Relaxed point defects in SnSiGe6 (I-42m)

Each is one defect in a periodic cell, named by the atoms that it adds and removes. Nearby atoms may have rearranged, and its site needn't be the most stable one. Unless it was free, the lattice is the bulk crystal's, which may come from another functional.

One Sn vacancy (Ge36Si6Sn5, charge -2), loosely relaxed in r2SCAN:
47
Lattice="2.879 -8.637 -5.7365 2.879 8.637 -5.7365 8.637 -2.879 5.7365" pbc="T T T"
Ge 5.709 -2.8 -8.703
Ge 4.405 1.348 -7.252
Ge 4.46 -4.396 -7.24
Ge 7.115 -1.365 -7.246
Si 5.743 -0.019 -5.764
Sn 2.889 2.884 -5.75
Si 5.696 -5.826 -5.698
Sn 2.878 -2.913 -5.735
Sn 8.642 -2.89 -5.732
Si 11.57 -0.044 -5.703
Ge 4.107 -7.417 -4.657
Ge 13.164 -4.082 -4.649
Ge 7.089 -4.445 -4.284
Ge 4.391 -1.353 -4.261
Ge 10.178 -1.354 -4.25
Ge 7.095 1.34 -4.289
Ge 4.412 4.428 -4.269
Ge 2.943 -5.843 -2.968
Ge 11.588 -2.954 -2.957
Ge 5.689 -8.581 -2.949
Ge 5.755 -2.891 -2.863
Ge 8.629 0.01 -2.857
Ge 5.767 2.877 -2.858
Ge 8.652 -5.773 -2.849
Ge 2.824 -0.054 -2.789
Ge 7.304 -7.35 -1.502
Ge 4.177 -4.235 -1.501
Ge 10.01 -4.211 -1.477
Ge 4.206 1.546 -1.476
Ge 9.974 1.561 -1.464
Ge 7.313 4.206 -1.458
Ge 7.284 -1.529 -1.449
Ge 10.198 -10.199 -1.226
Ge 1.275 -1.254 -1.179
Sn 5.768 -5.76 -0.01
Si 8.648 -2.883 0.016
Si 2.833 -2.822 0.004
Sn 5.74 0.009 0.034
Si 8.711 2.931 0.078
Ge 9.979 -7.282 1.527
Ge 7.288 -4.243 1.487
Ge 4.222 -1.539 1.515
Ge 10.004 -1.518 1.49
Ge 7.317 1.529 1.481
Ge 8.68 -5.685 2.964
Ge 5.827 -2.858 2.956
Ge 8.622 -0.054 2.961

One Sn vacancy (Ge36Si6Sn5, charge -4), loosely relaxed in r2SCAN:
47
Lattice="2.879 -8.637 -5.7365 2.879 8.637 -5.7365 8.637 -2.879 5.7365" pbc="T T T"
Ge 5.708 -2.816 -8.719
Ge 4.403 1.354 -7.252
Ge 4.44 -4.4 -7.245
Ge 7.101 -1.356 -7.246
Sn 8.622 -2.892 -5.754
Si 5.743 -0.011 -5.77
Si 5.666 -5.835 -5.733
Sn 2.884 2.864 -5.729
Ge 4.063 -7.449 -4.688
Ge 13.198 -4.103 -4.634
Ge 7.069 -4.459 -4.293
Ge 4.378 -1.334 -4.252
Ge 10.175 -1.349 -4.276
Ge 7.106 1.345 -4.288
Ge 4.428 4.419 -4.264
Ge 5.67 -8.584 -3.006
Ge 2.933 -5.845 -3.018
Ge 11.602 -2.936 -2.997
Ge 8.638 -5.772 -2.872
Ge 5.751 -2.895 -2.877
Ge 8.64 0.001 -2.868
Ge 5.772 2.876 -2.863
Ge 2.801 -0.072 -2.76
Ge 7.262 -7.336 -1.499
Ge 4.175 -4.254 -1.496
Ge 10.019 -4.208 -1.499
Ge 4.212 1.529 -1.466
Ge 9.985 1.557 -1.451
Ge 7.335 4.221 -1.46
Ge 7.283 -1.532 -1.446
Ge 10.281 -10.227 -1.075
Ge 1.253 -1.231 -1.05
Si 8.676 -8.668 -0.04
Sn 11.512 -5.784 -0.007
Sn 5.782 -5.737 -0.015
Si 8.658 -2.886 0.008
Si 2.842 -2.832 -0.034
Sn 5.754 0.012 0.035
Si 8.721 2.949 0.053
Ge 9.94 -7.275 1.513
Ge 7.302 -4.226 1.524
Ge 4.239 -1.57 1.522
Ge 9.986 -1.529 1.519
Ge 7.351 1.536 1.489
Ge 8.717 -5.668 2.992
Ge 5.866 -2.796 2.983
Ge 8.585 -0.06 2.973

One Sn vacancy (Ge36Si6Sn5, charge -1, atomic moments summing to 0.6 μB), loosely relaxed in r2SCAN:
47
Lattice="2.879 -8.637 -5.7365 2.879 8.637 -5.7365 8.637 -2.879 5.7365" pbc="T T T"
Ge 5.719 -2.785 -8.733
Ge 4.456 -4.367 -7.262
Ge 7.09 -1.354 -7.253
Ge 4.396 1.339 -7.255
Sn 8.643 -2.883 -5.759
Si 5.729 -0.015 -5.752
Si 5.713 -5.787 -5.724
Sn 2.879 -2.899 -5.739
Si 11.534 0.002 -5.697
Sn 2.885 2.881 -5.742
Si 5.753 5.771 -5.702
Ge 4.126 -7.375 -4.712
Ge 13.138 -4.119 -4.708
Ge 7.094 -4.423 -4.292
Ge 10.165 -1.348 -4.267
Ge 7.098 1.335 -4.289
Ge 4.42 4.408 -4.262
Ge 4.38 -1.355 -4.245
Ge 5.672 -8.593 -2.965
Ge 2.914 -5.847 -2.974
Ge 11.602 -2.936 -2.993
Ge 8.651 -5.758 -2.859
Ge 5.759 -2.885 -2.859
Ge 8.622 -0.005 -2.859
Ge 5.766 2.857 -2.856
Ge 2.818 -0.041 -2.766
Ge 11.553 2.959 -2.739
Ge 8.725 5.769 -2.743
Ge 7.281 -7.318 -1.526
Ge 4.192 -4.252 -1.519
Ge 10.03 -4.207 -1.501
Ge 4.215 1.543 -1.464
Ge 9.964 1.537 -1.465
Ge 7.306 4.186 -1.462
Ge 7.283 -1.531 -1.442
Ge 10.179 -10.159 -1.165
Ge 1.338 -1.311 -1.132
Sn 5.771 -5.754 0.01
Si 8.662 -2.882 0.007
Sn 5.737 -0.005 0.042
Si 8.688 2.893 0.069
Ge 9.977 -7.26 1.525
Ge 7.311 -4.229 1.497
Ge 4.24 -1.551 1.535
Ge 10 -1.528 1.503
Ge 7.302 1.508 1.499
Ge 8.631 -0.062 2.98

One Sn vacancy (Ge36Si6Sn5, charge -3, atomic moments summing to 0.6 μB), loosely relaxed in r2SCAN:
47
Lattice="2.879 -8.637 -5.7365 2.879 8.637 -5.7365 8.637 -2.879 5.7365" pbc="T T T"
Ge 5.711 -2.806 -8.708
Ge 4.404 1.355 -7.251
Ge 4.454 -4.396 -7.238
Ge 7.116 -1.362 -7.247
Si 5.75 -0.013 -5.775
Si 5.688 -5.828 -5.715
Sn 8.639 -2.888 -5.74
Sn 2.888 2.877 -5.739
Ge 4.094 -7.418 -4.657
Ge 13.161 -4.101 -4.625
Ge 7.083 -4.449 -4.287
Ge 4.391 -1.339 -4.263
Ge 10.181 -1.348 -4.257
Ge 7.1 1.344 -4.286
Ge 4.421 4.429 -4.265
Ge 5.687 -8.585 -2.977
Ge 2.94 -5.836 -2.988
Ge 11.587 -2.945 -2.966
Ge 8.646 -5.773 -2.86
Ge 5.75 -2.894 -2.872
Ge 8.634 0.005 -2.863
Ge 5.767 2.876 -2.861
Ge 2.819 -0.066 -2.782
Ge 7.287 -7.345 -1.501
Ge 4.179 -4.244 -1.493
Ge 10.012 -4.214 -1.477
Ge 4.209 1.535 -1.471
Ge 9.982 1.56 -1.461
Ge 7.322 4.212 -1.46
Ge 7.279 -1.53 -1.446
Ge 10.228 -10.203 -1.17
Ge 1.264 -1.244 -1.133
Si 8.684 -8.673 0.001
Sn 5.777 -5.751 -0.015
Sn 11.512 -5.794 0.004
Si 8.647 -2.887 0.013
Si 2.834 -2.827 -0.023
Sn 5.74 0.005 0.039
Si 8.712 2.934 0.06
Ge 9.957 -7.284 1.526
Ge 7.293 -4.238 1.507
Ge 4.222 -1.561 1.516
Ge 9.996 -1.526 1.503
Ge 7.33 1.532 1.482
Ge 8.7 -5.679 2.968
Ge 5.841 -2.831 2.962
Ge 8.611 -0.052 2.961

One Ge vacancy (Ge35Si6Sn6, charge -2), loosely relaxed in r2SCAN:
47
Lattice="2.879 -8.637 -5.7365 2.879 8.637 -5.7365 8.637 -2.879 5.7365" pbc="T T T"
Ge 5.745 -2.879 -8.622
Ge 4.681 1.631 -7.54
Ge 4.412 -4.388 -7.172
Ge 7.077 -1.316 -7.218
Si 5.689 0.068 -5.794
Sn 2.966 2.784 -5.82
Sn 2.936 -8.567 -5.656
Si 5.725 -5.814 -5.71
Sn 8.614 -2.864 -5.726
Sn 2.828 -2.943 -5.632
Ge 7.075 -4.402 -4.273
Ge 12.849 -4.371 -4.267
Ge 4.447 -1.356 -4.292
Ge 10.18 -1.362 -4.267
Ge 7.119 1.342 -4.32
Ge 4.397 4.407 -4.307
Ge 4.251 -6.89 -4.089
Ge 5.718 -8.584 -2.879
Ge 2.889 -0.027 -2.87
Ge 8.655 0.01 -2.87
Ge 5.758 2.871 -2.898
Ge 8.644 5.76 -2.855
Ge 8.621 -5.759 -2.849
Ge 5.703 -2.944 -2.792
Ge 11.576 -2.83 -2.768
Ge 3.935 -4.457 -1.776
Ge 9.994 -4.242 -1.454
Ge 7.301 -1.552 -1.496
Ge 4.233 1.523 -1.472
Ge 7.272 4.23 -1.471
Ge 9.979 -9.993 -1.44
Ge 7.258 -7.272 -1.433
Ge 1.543 -1.528 -1.42
Ge 10.014 1.528 -1.443
Sn 5.663 -5.664 -0.08
Si 2.944 -2.945 -0.037
Si 8.645 -2.893 0.021
Sn 5.768 -0.017 0.002
Si 8.638 2.89 0.005
Si 8.669 -8.606 0.053
Ge 7.274 -4.266 1.446
Ge 4.21 -1.539 1.459
Ge 10.012 -1.516 1.46
Ge 7.295 1.531 1.476
Ge 10.128 -7.493 1.674
Ge 8.691 -5.794 2.886
Ge 8.652 -0.002 2.889

One Ge vacancy (Ge35Si6Sn6, charge -4), loosely relaxed in r2SCAN:
47
Lattice="2.879 -8.637 -5.7365 2.879 8.637 -5.7365 8.637 -2.879 5.7365" pbc="T T T"
Ge 5.745 -2.892 -8.604
Ge 4.696 1.564 -7.465
Ge 7.104 -1.335 -7.203
Ge 4.404 -4.406 -7.147
Si 5.693 0.03 -5.796
Sn 2.971 2.805 -5.842
Si 5.71 -5.845 -5.699
Sn 8.628 -2.871 -5.718
Sn 2.971 -8.53 -5.632
Ge 7.076 -4.425 -4.269
Ge 12.864 -4.371 -4.268
Ge 4.439 -1.38 -4.282
Ge 10.218 -1.339 -4.279
Ge 7.126 1.334 -4.328
Ge 4.403 4.42 -4.311
Ge 4.222 -6.843 -3.989
Ge 5.703 -8.584 -2.94
Ge 2.889 -0.028 -2.876
Ge 8.656 0.01 -2.887
Ge 5.777 2.871 -2.916
Ge 8.614 -5.768 -2.847
Ge 5.695 -2.952 -2.802
Ge 11.583 -2.822 -2.793
Ge 3.926 -4.468 -1.749
Ge 10.017 -4.246 -1.451
Ge 7.296 -1.548 -1.489
Ge 4.232 1.546 -1.474
Ge 10.023 1.545 -1.464
Ge 7.287 4.238 -1.47
Ge 9.976 -9.974 -1.403
Ge 7.245 -7.316 -1.447
Ge 1.494 -1.515 -1.426
Sn 5.668 -5.674 -0.119
Si 2.934 -2.931 -0.082
Si 8.689 -8.529 0.042
Si 8.639 -2.893 -0.003
Sn 5.752 -0.022 -0.001
Si 8.648 2.881 -0.008
Sn 11.431 -5.84 0.113
Ge 10.016 -1.515 1.446
Ge 7.249 -4.245 1.452
Ge 4.179 -1.547 1.472
Ge 7.292 1.531 1.478
Ge 10.154 -7.516 1.764
Ge 8.677 -5.77 2.803
Ge 5.766 -2.847 2.861
Ge 8.651 -0.009 2.886

One Ge vacancy (Ge35Si6Sn6, charge -1, atomic moments summing to 0.6 μB), loosely relaxed in r2SCAN:
47
Lattice="2.879 -8.637 -5.7365 2.879 8.637 -5.7365 8.637 -2.879 5.7365" pbc="T T T"
Ge 5.747 -2.886 -8.62
Ge 8.636 0.011 -8.583
Ge 4.645 1.604 -7.596
Ge 4.409 -4.396 -7.165
Ge 7.088 -1.341 -7.213
Si 5.702 0.083 -5.83
Sn 2.969 2.8 -5.847
Si 5.712 -5.796 -5.675
Sn 8.62 -2.881 -5.721
Sn 2.926 -8.575 -5.631
Sn 2.842 -2.948 -5.62
Si 11.57 0.015 -5.644
Ge 7.083 -4.399 -4.255
Ge 12.84 -4.395 -4.262
Ge 10.173 -1.377 -4.262
Ge 4.441 -1.325 -4.312
Ge 7.098 1.361 -4.33
Ge 4.4 4.399 -4.317
Ge 4.289 -6.955 -4.04
Ge 2.885 -0.01 -2.878
Ge 8.65 0.021 -2.891
Ge 5.744 2.875 -2.888
Ge 8.622 -5.769 -2.839
Ge 5.725 -2.906 -2.809
Ge 11.555 -2.863 -2.777
Ge 11.543 2.876 -2.842
Ge 8.646 5.759 -2.846
Ge 3.966 -4.426 -1.83
Ge 7.3 -1.522 -1.497
Ge 4.212 1.526 -1.454
Ge 9.999 1.533 -1.455
Ge 7.276 4.226 -1.471
Ge 9.996 -9.99 -1.433
Ge 7.28 -7.283 -1.41
Ge 9.984 -4.258 -1.437
Ge 1.541 -1.515 -1.429
Sn 5.659 -5.666 -0.098
Si 2.93 -2.945 -0.057
Si 8.642 -2.881 0.007
Sn 5.764 -0.005 0.005
Si 8.628 2.879 0.007
Ge 7.265 -4.246 1.425
Ge 4.223 -1.556 1.439
Ge 10.017 -1.513 1.44
Ge 7.292 1.528 1.485
Ge 10.118 -7.454 1.723
Ge 8.658 -0.003 2.885

One Ge vacancy (Ge35Si6Sn6, charge -3, atomic moments summing to 0.6 μB), loosely relaxed in r2SCAN:
47
Lattice="2.879 -8.637 -5.7365 2.879 8.637 -5.7365 8.637 -2.879 5.7365" pbc="T T T"
Ge 5.748 -2.885 -8.617
Ge 4.68 1.595 -7.495
Ge 4.411 -4.396 -7.161
Ge 7.089 -1.325 -7.209
Si 5.69 0.051 -5.798
Sn 2.966 2.795 -5.827
Si 5.719 -5.828 -5.707
Sn 8.621 -2.868 -5.725
Sn 2.953 -8.55 -5.645
Ge 7.075 -4.412 -4.271
Ge 12.856 -4.372 -4.267
Ge 4.445 -1.365 -4.285
Ge 10.197 -1.355 -4.271
Ge 7.123 1.337 -4.326
Ge 4.403 4.414 -4.308
Ge 4.234 -6.86 -4.042
Ge 5.71 -8.581 -2.907
Ge 2.888 -0.028 -2.874
Ge 8.654 0.008 -2.88
Ge 5.77 2.87 -2.909
Ge 8.618 -5.762 -2.849
Ge 5.7 -2.947 -2.798
Ge 11.578 -2.829 -2.78
Ge 3.932 -4.46 -1.761
Ge 10.004 -4.244 -1.451
Ge 7.296 -1.55 -1.491
Ge 4.232 1.535 -1.474
Ge 7.28 4.234 -1.47
Ge 9.98 -9.987 -1.424
Ge 7.253 -7.289 -1.438
Ge 1.52 -1.521 -1.419
Ge 10.015 1.531 -1.449
Sn 5.666 -5.668 -0.1
Si 2.941 -2.936 -0.059
Si 8.676 -8.576 0.045
Si 8.642 -2.892 0.008
Sn 5.76 -0.018 0
Si 8.642 2.886 -0.003
Sn 11.455 -5.826 0.104
Ge 7.267 -4.26 1.449
Ge 4.195 -1.541 1.468
Ge 10.012 -1.516 1.455
Ge 7.293 1.532 1.477
Ge 10.14 -7.5 1.706
Ge 8.685 -5.787 2.856
Ge 5.767 -2.864 2.869
Ge 8.651 -0.004 2.886

One Ge vacancy (Ge35Si6Sn6, charge +1, atomic moments summing to 0.6 μB), relaxed in r2SCAN:
47
Lattice="2.879 -8.637 -5.7365 2.879 8.637 -5.7365 8.637 -2.879 5.7365" pbc="T T T"
Ge 8.511 -0.113 -8.711
Ge 5.632 2.738 -8.732
Ge 5.762 -2.858 -8.633
Ge 4.384 -4.415 -7.301
Ge 7.074 -1.388 -7.185
Ge 4.349 1.316 -7.194
Si 5.589 -5.926 -5.848
Sn 8.623 2.853 -5.762
Sn 8.58 -2.976 -5.719
Si 5.708 -0.031 -5.726
Si 11.445 -0.008 -5.741
Si 5.793 5.726 -5.726
Sn 3.641 -7.869 -5.1
Ge 13.053 -4.202 -4.356
Ge 6.958 -4.554 -4.324
Ge 4.361 -1.421 -4.293
Ge 10.112 -1.388 -4.28
Ge 7.097 1.325 -4.294
Ge 4.428 4.403 -4.263
Ge 8.601 -5.803 -2.924
Ge 5.719 -2.94 -2.899
Ge 11.5 -2.903 -2.888
Ge 2.869 -0.02 -2.889
Ge 8.611 -0.008 -2.877
Ge 5.79 2.867 -2.881
Ge 8.75 5.762 -2.749
Ge 7.205 -7.339 -1.604
Ge 4.162 -4.33 -1.581
Ge 9.943 -4.265 -1.522
Ge 7.263 -1.568 -1.504
Ge 4.231 1.52 -1.536
Ge 9.981 1.538 -1.485
Ge 7.305 4.225 -1.474
Ge 10.142 -9.975 -1.301
Ge 1.546 -1.364 -1.278
Sn 11.477 -5.805 -0.053
Si 8.63 -2.891 -0.037
Sn 5.761 0.001 -0.034
Sn 11.506 0.028 0.008
Si 8.732 2.957 0.01
Ge 7.297 -4.237 1.446
Ge 9.982 -1.547 1.439
Ge 7.312 1.563 1.41
Ge 9.906 -7.257 1.46
Ge 4.297 -1.571 1.481
Ge 8.615 -0.018 2.835
Ge 8.655 -5.655 2.984

One Si vacancy (Ge36Si5Sn6, charge -2), loosely relaxed in r2SCAN:
47
Lattice="2.879 -8.637 -5.7365 2.879 8.637 -5.7365 8.637 -2.879 5.7365" pbc="T T T"
Sn 5.763 0 -11.449
Ge 5.765 -2.828 -8.588
Ge 8.602 -0.007 -8.58
Ge 5.763 2.835 -8.574
Ge 4.392 -4.351 -7.182
Ge 4.672 1.061 -7.157
Ge 6.807 -1.018 -7.12
Si 5.776 -5.73 -5.772
Sn 8.516 -2.75 -5.777
Sn 3.008 2.763 -5.754
Si 5.757 5.729 -5.737
Sn 2.963 -2.803 -5.592
Sn 8.565 2.798 -5.622
Ge 4.671 -1.067 -4.463
Ge 6.855 1.062 -4.497
Ge 4.447 -7.073 -4.289
Ge 7.091 -4.364 -4.27
Ge 12.837 -4.433 -4.278
Ge 10.14 -1.333 -4.265
Ge 4.423 4.389 -4.242
Ge 8.636 -5.737 -2.859
Ge 11.543 -2.884 -2.857
Ge 5.7 -2.826 -2.903
Ge 2.939 -0.065 -2.906
Ge 8.587 0.055 -2.912
Ge 5.825 2.807 -2.938
Ge 8.641 5.754 -2.865
Ge 11.523 2.865 -2.844
Ge 9.996 -9.977 -1.46
Ge 7.254 -7.248 -1.458
Ge 4.266 -4.255 -1.452
Ge 7.309 -1.552 -1.493
Ge 1.542 -1.523 -1.454
Ge 4.228 1.544 -1.497
Ge 10.002 1.48 -1.465
Ge 7.237 4.239 -1.486
Ge 10.02 -4.252 -1.44
Si 8.622 -8.627 -0.004
Si 8.654 -2.883 0.001
Sn 5.752 -0.011 -0.022
Si 8.621 2.869 -0.005
Ge 9.985 -7.296 1.475
Ge 7.29 -4.246 1.451
Ge 4.219 -1.537 1.472
Ge 10.022 -1.544 1.483
Ge 7.274 1.526 1.47
Ge 8.66 0.021 2.873

One Si vacancy (Ge36Si5Sn6, charge -4), loosely relaxed in r2SCAN:
47
Lattice="2.879 -8.637 -5.7365 2.879 8.637 -5.7365 8.637 -2.879 5.7365" pbc="T T T"
Sn 5.775 -0.009 -11.447
Ge 5.831 -2.806 -8.525
Ge 8.581 -0.06 -8.519
Ge 5.707 2.83 -8.526
Ge 4.409 -4.372 -7.18
Ge 6.844 -1.074 -6.917
Ge 4.671 1.115 -6.93
Sn 8.584 -2.818 -5.83
Sn 2.935 2.847 -5.834
Si 5.757 -5.763 -5.732
Si 11.508 0.005 -5.727
Sn 8.545 2.792 -5.657
Si 5.762 5.741 -5.738
Sn 2.964 -2.793 -5.642
Ge 6.767 1.022 -4.598
Ge 4.709 -1.08 -4.507
Ge 7.12 -4.383 -4.277
Ge 10.156 -1.38 -4.26
Ge 4.379 4.404 -4.256
Ge 4.418 -7.101 -4.221
Ge 12.858 -4.415 -4.215
Ge 2.954 -0.047 -2.961
Ge 8.547 0.057 -3.003
Ge 5.817 2.796 -2.994
Ge 8.634 -5.748 -2.864
Ge 5.711 -2.836 -2.937
Ge 11.519 2.875 -2.862
Ge 11.599 -2.796 -2.796
Ge 7.268 -7.277 -1.45
Ge 4.254 -4.237 -1.468
Ge 10.027 -4.227 -1.459
Ge 1.562 -1.513 -1.479
Ge 7.303 -1.542 -1.513
Ge 9.94 1.506 -1.492
Ge 4.216 1.552 -1.504
Ge 7.254 4.204 -1.491
Ge 9.994 -9.983 -1.45
Si 8.644 -2.873 -0.017
Sn 5.754 -0.006 -0.042
Si 8.643 2.895 -0.012
Ge 7.282 -4.252 1.436
Ge 10.019 -7.286 1.476
Ge 4.218 -1.514 1.48
Ge 10.019 -1.514 1.453
Ge 7.281 1.527 1.458
Ge 5.767 -2.891 2.857
Ge 8.657 0.006 2.867

One Si vacancy (Ge36Si5Sn6, charge -1, atomic moments summing to 0.6 μB), loosely relaxed in r2SCAN:
47
Lattice="2.879 -8.637 -5.7365 2.879 8.637 -5.7365 8.637 -2.879 5.7365" pbc="T T T"
Sn 5.756 0.008 -11.459
Ge 5.755 -2.847 -8.648
Ge 8.608 -0.002 -8.624
Ge 5.766 2.855 -8.616
Ge 4.417 -4.344 -7.198
Ge 6.826 -1.068 -7.227
Ge 4.662 1.086 -7.237
Si 5.78 -5.702 -5.754
Sn 8.509 -2.726 -5.792
Sn 3.01 2.719 -5.768
Sn 8.504 2.738 -5.657
Si 5.753 5.724 -5.748
Sn 3.018 -2.742 -5.648
Ge 6.813 1.031 -4.351
Ge 4.445 -7.063 -4.31
Ge 12.824 -4.434 -4.307
Ge 7.111 -4.344 -4.261
Ge 10.15 -1.309 -4.295
Ge 4.687 -1.064 -4.3
Ge 4.416 4.372 -4.273
Ge 8.642 -5.73 -2.856
Ge 11.53 -2.874 -2.895
Ge 8.604 0.013 -2.87
Ge 5.784 2.83 -2.895
Ge 8.63 5.748 -2.87
Ge 5.75 -2.837 -2.843
Ge 2.926 -0.018 -2.844
Ge 11.527 2.856 -2.848
Ge 9.995 -9.978 -1.473
Ge 7.25 -7.26 -1.479
Ge 4.246 -4.26 -1.46
Ge 10.017 1.467 -1.459
Ge 7.235 4.248 -1.478
Ge 10.02 -4.223 -1.448
Ge 7.331 -1.559 -1.435
Ge 1.536 -1.526 -1.45
Ge 4.227 1.56 -1.446
Si 8.643 -8.602 -0.028
Si 8.641 -2.921 0.04
Sn 5.758 -0.008 -0.002
Si 8.613 2.86 -0.02
Ge 10.023 -7.248 1.445
Ge 7.249 -4.299 1.465
Ge 4.219 -1.551 1.459
Ge 10.014 -1.554 1.499
Ge 7.279 1.53 1.477
Ge 8.662 0.026 2.876

One Si vacancy (Ge36Si5Sn6, charge -3, atomic moments summing to 0.6 μB), loosely relaxed in r2SCAN:
47
Lattice="2.879 -8.637 -5.7365 2.879 8.637 -5.7365 8.637 -2.879 5.7365" pbc="T T T"
Sn 5.768 -0.004 -11.441
Ge 5.796 -2.824 -8.567
Ge 8.596 -0.039 -8.553
Ge 5.73 2.841 -8.557
Ge 4.397 -4.358 -7.182
Ge 4.666 1.096 -7.059
Ge 6.831 -1.063 -7.029
Si 5.762 -5.746 -5.754
Sn 8.549 -2.79 -5.802
Sn 2.971 2.803 -5.793
Si 11.501 0.005 -5.739
Si 5.762 5.732 -5.744
Sn 2.963 -2.792 -5.616
Sn 8.559 2.794 -5.629
Ge 4.682 -1.076 -4.468
Ge 6.816 1.048 -4.53
Ge 7.1 -4.375 -4.27
Ge 10.143 -1.358 -4.27
Ge 4.4 4.397 -4.255
Ge 4.434 -7.084 -4.25
Ge 12.844 -4.426 -4.247
Ge 8.575 0.054 -2.952
Ge 5.817 2.811 -2.963
Ge 8.634 -5.74 -2.861
Ge 5.705 -2.831 -2.912
Ge 2.94 -0.054 -2.925
Ge 11.522 2.87 -2.858
Ge 8.64 5.747 -2.873
Ge 11.566 -2.836 -2.839
Ge 9.994 -9.984 -1.455
Ge 7.258 -7.261 -1.455
Ge 4.265 -4.254 -1.458
Ge 10.028 -4.238 -1.455
Ge 1.548 -1.518 -1.463
Ge 7.311 -1.549 -1.503
Ge 9.98 1.491 -1.476
Ge 4.223 1.551 -1.498
Ge 7.245 4.222 -1.483
Si 8.655 -2.879 -0.011
Sn 5.76 -0.008 -0.033
Si 8.636 2.88 -0.011
Ge 7.29 -4.243 1.445
Ge 10 -7.288 1.465
Ge 4.221 -1.526 1.47
Ge 10.019 -1.528 1.471
Ge 7.281 1.532 1.468
Ge 8.657 0.013 2.872

One interstitial Sn atom (Ge36Si6Sn7, charge +2), relaxed in r2SCAN:
49
Lattice="2.879 -8.637 -5.7365 2.879 8.637 -5.7365 8.637 -2.879 5.7365" pbc="T T T"
Ge 5.655 -2.813 -8.593
Ge 7.083 -1.321 -7.26
Ge 4.257 1.246 -7.258
Ge 4.376 -4.423 -7.233
Si 5.783 -5.746 -5.83
Sn 8.625 -2.865 -5.826
Si 5.737 -0.015 -5.773
Ge 5.779 2.892 -5.813
Ge 4.526 -7.224 -4.446
Ge 7.135 -4.422 -4.353
Ge 10.159 -1.34 -4.362
Ge 12.84 -4.402 -4.342
Ge 4.392 -1.351 -4.304
Ge 7.183 1.283 -4.246
Ge 4.325 4.484 -4.247
Sn 2.899 -5.75 -3.057
Ge 11.411 -2.937 -3.002
Ge 5.889 -2.799 -2.993
Ge 5.771 -8.682 -2.944
Ge 8.637 -5.769 -2.95
Ge 8.724 -0.055 -2.858
Ge 2.887 -0.006 -2.905
Ge 5.766 2.894 -2.872
Ge 7.3 -7.33 -1.583
Ge 9.994 -9.996 -1.513
Ge 9.94 -4.237 -1.532
Ge 4.412 -4.109 -1.517
Ge 1.547 -1.562 -1.531
Ge 7.314 -1.514 -1.473
Ge 4.231 1.523 -1.513
Ge 9.982 1.575 -1.517
Ge 7.309 4.255 -1.509
Si 8.621 -8.649 -0.105
Sn 11.503 -5.723 -0.08
Si 8.611 2.873 -0.057
Sn 5.903 -5.792 -0.026
Si 2.903 -2.858 -0.041
Si 8.641 -2.889 -0.046
Sn 5.752 0.002 -0.045
Sn 11.4 0.013 -0.011
Ge 9.868 -7.189 1.31
Ge 4.257 -1.547 1.442
Ge 7.288 1.519 1.418
Ge 7.31 -4.198 1.465
Ge 9.959 -1.561 1.471
Ge 8.63 -5.738 2.817
Ge 5.773 -2.876 2.824
Ge 8.623 -0.003 2.822
Sn 8.642 -2.922 5.645

One interstitial Sn atom (Ge36Si6Sn7, charge -2), loosely relaxed in r2SCAN:
49
Lattice="2.879 -8.637 -5.7365 2.879 8.637 -5.7365 8.637 -2.879 5.7365" pbc="T T T"
Sn 5.772 0.029 -11.375
Ge 6.674 -3.455 -7.907
Ge 7.285 -1.28 -7.085
Ge 4.4 1.476 -7.119
Ge 3.718 -5.209 -6.454
Si 6.076 -5.277 -6.236
Si 5.757 0.002 -5.786
Sn 8.796 -2.79 -5.611
Ge 4.576 -6.969 -4.399
Ge 7.207 1.269 -4.368
Ge 7.149 -4.357 -4.297
Ge 12.587 -4.236 -4.324
Ge 4.378 -1.337 -4.333
Ge 4.638 4.355 -4.322
Ge 10.259 -1.224 -4.164
Sn 13.069 -6.566 -3.291
Ge 2.89 -5.778 -2.964
Ge 5.852 2.729 -3.049
Ge 5.755 -8.623 -2.917
Ge 8.589 -5.761 -2.909
Ge 5.738 -2.868 -2.944
Ge 2.785 -0.03 -2.929
Ge 8.636 0.022 -2.858
Ge 11.447 2.86 -2.873
Ge 8.534 5.681 -2.906
Ge 11.497 -2.744 -2.774
Ge 4.203 1.545 -1.652
Ge 4.228 -4.236 -1.551
Ge 7.126 4.203 -1.563
Ge 9.862 -10.12 -1.465
Ge 7.312 -7.323 -1.499
Ge 9.902 -4.169 -1.517
Ge 1.454 -1.533 -1.453
Ge 7.21 -1.496 -1.502
Ge 9.889 1.608 -1.425
Sn 5.782 -5.762 -0.085
Sn 11.495 -5.696 -0.122
Si 2.925 -2.872 -0.101
Si 8.534 -2.876 -0.051
Sn 5.615 0.022 -0.085
Si 8.466 2.976 -0.063
Si 8.67 -8.61 -0.01
Sn 11.42 0.135 0.108
Ge 9.988 -7.21 1.447
Ge 9.892 -1.551 1.42
Ge 4.196 -1.545 1.446
Ge 7.145 1.533 1.368
Ge 7.24 -4.241 1.46
Ge 8.411 -0.104 2.783
